Relaxed structures: Pnma Ru2Si(001) on Fm-3m Ir(110)

1 cell of Ru2Si(001) on 2 of Ir(110), with [010] along [001]; the film is strained by +3.0% and −4.3% in the plane and +1.5% along its normal. The learned potential PET-MAD placed the film on the substrate, for up to three pairs of terminations. DFT then relaxed up to 6 Å on each side of the interface, with the rest of the substrate held and the rest of the film rigid, and the same atoms of each slab alone.

The interface (18 Ir, 16 Ru and 8 Si atoms), relaxed in r2SCAN+rVV10:
42
Lattice="0 3.8326 0 -5.4201 0 0 0 0 40.32" pbc="T T F"
Ir -5.415 3.831 7.306
Ir -2.705 3.831 7.306
Ir -4.061 1.916 8.505
Ir -1.351 1.916 8.505
Ir -5.418 3.832 9.903
Ir -2.708 3.832 9.903
Ir -4.065 1.916 11.283
Ir -1.355 1.916 11.283
Ir -2.71 0 12.603
Ir 0 0 12.603
Ir -4.055 1.916 13.959
Ir -1.341 1.916 13.971
Ir -2.718 3.832 15.346
Ir -0.004 3.832 15.32
Ir -4.071 1.916 16.674
Ir -1.379 1.915 16.687
Ir -5.354 3.832 17.925
Ir -2.636 3.831 18.239
Ru -4.36 1.915 19.313
Si -1.947 1.915 19.568
Ru -0.685 3.831 20.387
Ru -3.365 3.831 20.978
Si -4.598 1.915 21.767
Ru -1.666 1.914 22.075
Ru -5.303 3.832 22.98
Si -2.346 3.829 23.339
Ru -3.596 1.913 24.115
Ru -0.901 1.917 24.668
Si -5.054 3.817 25.451
Ru -2.572 3.832 25.807
Ru -4.39 1.896 26.71
Si -1.907 1.911 27.063
Ru -0.642 3.812 27.848
Ru -3.358 3.815 28.398
Si -4.62 1.898 29.184
Ru -1.669 1.896 29.565
Ru -5.288 3.813 30.435
Si -2.4 3.813 30.703
Ru -3.64 1.899 31.593
Ru -0.897 1.897 32.145
Si -4.713 3.814 32.811
Ru -2.243 3.811 33.02

The strained slab of Pnma Ru2Si(001) alone (16 Ru and 8 Si atoms), relaxed in r2SCAN+rVV10:
24
Lattice="0 3.8326 0 -5.4201 0 0 0 0 26.88" pbc="T T F"
Ru -4.745 1.907 6.672
Si -2.235 1.907 6.88
Ru -0.709 3.823 7.581
Ru -3.33 3.823 8.067
Si -4.517 1.907 8.999
Ru -1.653 1.906 9.272
Ru -5.295 3.824 10.107
Si -2.368 3.822 10.495
Ru -3.591 1.906 11.31
Ru -0.893 1.91 11.85
Si -5.046 3.81 12.633
Ru -2.564 3.825 12.989
Ru -4.381 1.889 13.892
Si -1.898 1.905 14.245
Ru -0.633 3.805 15.031
Ru -3.349 3.808 15.581
Si -4.612 1.891 16.367
Ru -1.66 1.889 16.747
Ru -5.28 3.806 17.617
Si -2.392 3.807 17.886
Ru -3.632 1.892 18.775
Ru -0.889 1.89 19.327
Si -4.705 3.808 19.993
Ru -2.235 3.804 20.202
